Relaxed structures: Pbcn BiVO4(010) on F-43m ZnS(110)

3 cells of BiVO4(010) on 4 of ZnS(110), with [001] along [001]; the film is strained by +2.2% and +1.0% in the plane and −0.8% along its normal. The learned potential PET-MAD placed the film on the substrate, for up to three pairs of terminations. DFT then relaxed up to 6 Å on each side of the interface, with the rest of the substrate held and the rest of the film rigid, and the same atoms of each slab alone.

The interface (24 Bi, 96 O, 40 S, 24 V and 40 Zn atoms), relaxed in r2SCAN+rVV10:
224
Lattice="0 5.3705 0 -15.19 0 0 0 0 56" pbc="T T F"
S -11.394 4.121 7.256
S -7.597 4.121 7.256
S -3.799 4.121 7.256
S -0.002 4.121 7.256
Zn -13.294 3.067 7.821
Zn -9.497 3.067 7.821
Zn -5.699 3.067 7.821
Zn -1.902 3.067 7.821
Zn -15.188 5.366 9.196
Zn -11.391 5.366 9.196
Zn -7.593 5.366 9.196
Zn -3.796 5.366 9.196
S -13.29 1.343 9.297
S -9.493 1.343 9.297
S -5.695 1.343 9.297
S -1.898 1.343 9.297
Zn -13.29 2.696 11.204
Zn -9.493 2.696 11.204
Zn -5.695 2.696 11.204
Zn -1.898 2.696 11.204
S -11.391 4.047 11.154
S -7.594 4.047 11.154
S -3.796 4.047 11.154
S 0.001 4.047 11.154
Zn -11.393 0 13.074
Zn -7.595 0 13.074
Zn -3.798 0 13.074
Zn 0 0 13.074
S -13.291 1.343 13.074
S -9.494 1.343 13.074
S -5.696 1.343 13.074
S -1.899 1.343 13.074
Zn -13.291 2.685 14.973
Zn -9.494 2.685 14.973
Zn -5.696 2.685 14.973
Zn -1.899 2.685 14.973
S -11.393 4.028 14.973
S -7.595 4.028 14.973
S -3.798 4.028 14.973
S 0 4.028 14.973
Zn -11.393 0 16.872
Zn -7.595 0 16.872
Zn -3.798 0 16.872
Zn 0 0 16.872
S -13.291 1.343 16.872
S -9.494 1.343 16.872
S -5.696 1.343 16.872
S -1.899 1.343 16.872
Zn -13.291 2.685 18.771
Zn -9.494 2.685 18.771
Zn -5.696 2.685 18.771
Zn -1.899 2.685 18.771
S -11.393 4.028 18.771
S -7.595 4.028 18.771
S -3.798 4.028 18.771
S 0 4.028 18.771
Zn -0.005 0.057 20.582
S -1.923 1.33 20.638
Zn -11.364 0.022 20.657
S -5.706 1.333 20.697
S -13.275 1.361 20.656
S -9.473 1.36 20.698
Zn -7.586 5.328 20.723
Zn -3.825 5.344 20.688
S -0.028 4.048 22.439
Zn -13.276 2.802 22.482
Zn -1.896 2.647 22.55
Zn -9.523 2.714 22.617
S -3.791 3.937 22.558
S -7.568 3.958 22.649
S -11.393 4.115 22.605
Zn -5.673 2.567 22.703
Zn -15.176 0.388 23.874
Zn -11.598 0.282 24.341
Zn -3.581 5.345 24.336
Zn -7.612 0.088 24.409
S -13.428 1.655 24.447
S -5.562 1.121 24.517
S -9.54 1.355 24.49
S -1.857 1.429 24.481
O -12.298 4.998 26.126
O -3.198 4.936 26.381
O -7.865 5.065 26.404
O -6.363 2.906 26.607
O -1.005 3.271 26.631
O -11.3 2.639 26.679
Bi -9.567 1.353 27.417
Bi -4.619 1.396 27.414
Bi -14.736 1.635 27.415
V -11.979 3.979 27.38
V -7.083 4.057 27.508
V -2.089 4.216 27.456
O -13.501 3.39 28.182
O -10.759 4.874 28.321
O -5.742 5.006 28.267
O -1.026 5.361 28.3
O -8.369 3.152 28.386
O -3.113 3.163 28.448
O -13.343 0.641 28.996
O -8.254 0.434 29.173
O -3.409 0.562 29.221
O -5.771 2.304 29.181
O -10.776 2.219 29.266
O -0.551 2.357 29.269
V -12.152 1.417 30.005
V -7.045 1.391 30.031
V -1.995 1.404 29.956
Bi -9.56 4.03 30.117
Bi -14.574 4.061 30.133
Bi -4.463 4.096 30.124
O -1.34 0.307 31.021
O -2.69 2.511 31.025
O -12.947 2.595 30.956
O -11.541 0.288 31.076
O -6.298 0.32 31.075
O -7.831 2.478 31.055
O -10.315 2.996 32.348
O -5.251 2.996 32.348
O -0.188 2.996 32.348
O -13.994 5.244 32.352
O -8.93 5.244 32.352
O -3.867 5.244 32.352
Bi -12.153 1.429 33.279
Bi -7.089 1.429 33.279
Bi -2.026 1.429 33.279
V -14.687 4.118 33.393
V -9.623 4.118 33.393
V -4.56 4.118 33.393
O -13.404 3.239 34.258
O -8.341 3.239 34.258
O -3.278 3.239 34.258
O -10.906 5.002 34.255
O -5.843 5.002 34.255
O -0.78 5.002 34.255
O -13.403 0.552 35.046
O -8.34 0.552 35.046
O -3.276 0.552 35.046
O -10.904 2.316 35.043
O -5.84 2.316 35.043
O -0.777 2.316 35.043
V -14.685 1.436 35.907
V -9.622 1.436 35.907
V -4.559 1.436 35.907
Bi -12.157 4.12 36.022
Bi -7.094 4.12 36.022
Bi -2.031 4.12 36.022
O -10.317 0.314 36.951
O -5.253 0.314 36.951
O -0.19 0.314 36.951
O -13.99 2.559 36.951
O -8.927 2.559 36.951
O -3.864 2.559 36.951
O -11.46 2.994 38.268
O -6.396 2.994 38.268
O -1.333 2.994 38.268
O -12.843 5.244 38.262
O -7.78 5.244 38.262
O -2.716 5.244 38.262
Bi -14.69 1.442 39.191
Bi -9.626 1.442 39.191
Bi -4.563 1.442 39.191
V -12.154 4.122 39.309
V -7.091 4.122 39.309
V -2.027 4.122 39.309
O -13.44 3.237 40.168
O -8.376 3.237 40.168
O -3.313 3.237 40.168
O -10.872 5.002 40.17
O -5.808 5.002 40.17
O -0.745 5.002 40.17
O -13.434 0.551 40.957
O -8.37 0.551 40.957
O -3.307 0.551 40.957
O -10.873 2.318 40.959
O -5.81 2.318 40.959
O -0.746 2.318 40.959
V -12.155 1.435 41.821
V -7.092 1.435 41.821
V -2.028 1.435 41.821
Bi -14.682 4.119 41.936
Bi -9.619 4.119 41.936
Bi -4.556 4.119 41.936
O -11.46 0.314 42.866
O -6.397 0.314 42.866
O -1.333 0.314 42.866
O -12.851 2.56 42.863
O -7.788 2.56 42.863
O -2.724 2.56 42.863
O -10.329 3.011 44.178
O -5.266 3.011 44.178
O -0.203 3.011 44.178
O -13.983 5.229 44.184
O -8.92 5.229 44.184
O -3.856 5.229 44.184
Bi -12.152 1.431 45.138
Bi -7.088 1.431 45.138
Bi -2.025 1.431 45.138
V -14.688 4.118 45.209
V -9.624 4.118 45.209
V -4.561 4.118 45.209
O -13.36 3.253 46.04
O -8.296 3.253 46.04
O -3.233 3.253 46.04
O -10.945 4.987 46.045
O -5.882 4.987 46.045
O -0.819 4.987 46.045
O -13.392 0.522 46.889
O -8.329 0.522 46.889
O -3.265 0.522 46.889
O -10.911 2.347 46.877
O -5.848 2.347 46.877
O -0.784 2.347 46.877
Bi -12.159 4.116 47.744
Bi -7.096 4.116 47.744
Bi -2.033 4.116 47.744
V -14.685 1.44 47.794
V -9.622 1.44 47.794
V -4.558 1.44 47.794
O -10.39 0.335 48.742
O -5.327 0.335 48.742
O -0.263 0.335 48.742
O -13.917 2.562 48.73
O -8.854 2.562 48.73
O -3.791 2.562 48.73

The strained slab of Pbcn BiVO4(010) alone (24 Bi, 96 O and 24 V atoms), relaxed in r2SCAN+rVV10:
144
Lattice="0 5.3705 0 -15.19 0 0 0 0 35.84" pbc="T T F"
O -11.446 3.002 6.785
O -6.387 3.002 6.783
O -1.32 3.001 6.785
O -12.965 5.241 6.86
O -7.902 5.242 6.86
O -2.839 5.239 6.86
Bi -14.618 1.357 7.815
Bi -9.556 1.358 7.815
Bi -4.492 1.355 7.815
V -12.15 4.101 7.764
V -7.088 4.101 7.763
V -2.024 4.1 7.764
O -10.812 4.988 8.642
O -5.747 4.986 8.64
O -0.685 4.987 8.64
O -13.399 3.172 8.706
O -8.337 3.173 8.706
O -3.272 3.171 8.707
O -13.458 0.544 9.514
O -8.394 0.545 9.513
O -3.331 0.544 9.513
O -10.795 2.267 9.514
O -5.732 2.266 9.513
O -0.667 2.266 9.513
V -12.132 1.429 10.346
V -7.068 1.429 10.346
V -2.005 1.428 10.345
Bi -14.661 4.072 10.42
Bi -9.598 4.073 10.42
Bi -4.534 4.072 10.419
O -11.439 0.309 11.368
O -6.375 0.309 11.368
O -1.312 0.309 11.368
O -12.835 2.535 11.382
O -7.772 2.535 11.382
O -2.708 2.534 11.382
O -10.297 2.97 12.689
O -5.234 2.97 12.689
O -0.17 2.97 12.689
O -13.976 5.218 12.693
O -8.912 5.218 12.693
O -3.849 5.218 12.693
Bi -12.135 1.403 13.62
Bi -7.072 1.403 13.62
Bi -2.008 1.403 13.62
V -14.669 4.092 13.734
V -9.605 4.092 13.734
V -4.542 4.092 13.734
O -13.386 3.214 14.599
O -8.323 3.214 14.599
O -3.26 3.214 14.599
O -10.889 4.976 14.596
O -5.825 4.976 14.596
O -0.762 4.976 14.596
O -13.385 0.527 15.387
O -8.322 0.527 15.387
O -3.259 0.527 15.387
O -10.886 2.29 15.385
O -5.823 2.29 15.385
O -0.759 2.29 15.385
V -14.667 1.41 16.248
V -9.604 1.41 16.248
V -4.541 1.41 16.248
Bi -12.139 4.095 16.363
Bi -7.076 4.095 16.363
Bi -2.013 4.095 16.363
O -10.299 0.288 17.292
O -5.236 0.288 17.292
O -0.173 0.288 17.292
O -13.973 2.534 17.292
O -8.909 2.534 17.292
O -3.846 2.534 17.292
O -11.442 2.969 18.609
O -6.379 2.969 18.609
O -1.316 2.969 18.609
O -12.825 5.218 18.603
O -7.762 5.218 18.603
O -2.699 5.218 18.603
Bi -14.672 1.417 19.533
Bi -9.609 1.417 19.533
Bi -4.545 1.417 19.533
V -12.136 4.096 19.65
V -7.073 4.096 19.65
V -2.01 4.096 19.65
O -13.422 3.211 20.509
O -8.358 3.211 20.509
O -3.295 3.211 20.509
O -10.854 4.977 20.511
O -5.791 4.977 20.511
O -0.727 4.977 20.511
O -13.416 0.526 21.298
O -8.353 0.526 21.298
O -3.289 0.526 21.298
O -10.855 2.293 21.3
O -5.792 2.293 21.3
O -0.729 2.293 21.3
V -12.137 1.409 22.162
V -7.074 1.409 22.162
V -2.011 1.409 22.162
Bi -14.665 4.093 22.278
Bi -9.601 4.093 22.278
Bi -4.538 4.093 22.278
O -11.442 0.288 23.207
O -6.379 0.288 23.207
O -1.316 0.288 23.207
O -12.833 2.534 23.204
O -7.77 2.534 23.204
O -2.707 2.534 23.204
O -10.312 2.986 24.519
O -5.248 2.986 24.519
O -0.185 2.986 24.519
O -13.965 5.204 24.525
O -8.902 5.204 24.525
O -3.839 5.204 24.525
Bi -12.134 1.405 25.479
Bi -7.071 1.405 25.479
Bi -2.007 1.405 25.479
V -14.67 4.093 25.55
V -9.607 4.093 25.55
V -4.543 4.093 25.55
O -13.342 3.227 26.381
O -8.278 3.227 26.381
O -3.215 3.227 26.381
O -10.928 4.962 26.386
O -5.864 4.962 26.386
O -0.801 4.962 26.386
O -13.374 0.496 27.23
O -8.311 0.496 27.23
O -3.248 0.496 27.23
O -10.893 2.322 27.218
O -5.83 2.322 27.218
O -0.767 2.322 27.218
V -14.667 1.414 28.135
V -9.604 1.414 28.135
V -4.541 1.414 28.135
Bi -12.142 4.09 28.085
Bi -7.078 4.09 28.085
Bi -2.015 4.09 28.085
O -10.372 0.309 29.084
O -5.309 0.309 29.084
O -0.246 0.309 29.084
O -13.9 2.537 29.071
O -8.836 2.537 29.071
O -3.773 2.537 29.071
